Monoclinic CsRbAu2I2F4 from first principles

This crystal was modelled from CsAuClF2 (C2/m; itself a constructed crystal) by replacing 50% of the Cs by Rb in an ordered pattern, then replacing Cl by I. Relaxed with PBEsol (VASP) in place of PBEsol (our DFT code), this cell has proportions that differ by 2%, so its geometry is uncertain.

We optimised the atoms and lattice with plane-wave PBEsol in our DFT code, keeping the symmetry. We then ran the hybrid HSE06 (VASP) on the result.

Computing times, on virtual CPUs of a shared AMD EPYC server
Method | k-points | One run
PBEsol (our DFT code) | 5×5×3 | 71 s on 1 CPU
HSE06 (VASP) | 3×3×2 | not given
HSEsol (VASP) | 3×3×2 | not given
One run is the wall time to compute the 10-atom cell from scratch, at fixed geometry with those k-points, plus any analysis of its bands, orbitals and charges, which differs between methods. Semilocal runs correct the energies, forces and stresses of HSE06 (VASP) for a coarse k-mesh, and a single run's time leaves them out.

Spin-orbit coupling is left out of the properties listed below, though the crystal holds I. The formation energy's elemental references include the I2 molecule. The HSE06 k-mesh is coarse, which can put its gap about 0.05 eV off.

The crystal is monoclinic (Cm). Its primitive cell in JSON:
{"lattice_angstrom": [[4.9592, -3.4128, 0.0647], [4.9592, 3.4128, 0.0647], [-2.7164, 0.0, 8.758]], "species": ["F", "F", "F", "F", "I", "I", "Rb", "Cs", "Au", "Au"], "fractional": [[0.7912, 0.3768, 0.4214], [0.2019, 0.6106, 0.5929], [0.6106, 0.2019, 0.5929], [0.3768, 0.7912, 0.4214], [0.2703, 0.2703, 0.1294], [0.748, 0.748, 0.8504], [0.1855, 0.1855, 0.6814], [0.8112, 0.8112, 0.3123], [0.0089, 0.0089, 0.9912], [0.4955, 0.4955, 0.5067]]}

At 0 K, PBEsol finds a vibration that is very soft or unstable.

Method | Band gap (eV) | Formation energy (eV/atom) | Volume per atom (Å³) | Bulk modulus (GPa)
PBEsol | 0.69 | −1.424 | 29.77 | 7
HSE06 | 1.74 | n/a | n/a | n/a

In PBEsol the gap is nearly direct; the valence edge is mainly I p and Au d; the conduction edge is mainly F p and Au d. In VASP, PBEsol gives a band gap of 0.56 eV. Local-orbital WC in the program SIESTA has no result, as it relaxes the crystal to another structure. r2SCAN in our DFT code has no result, as its relaxation didn't settle in 14 steps.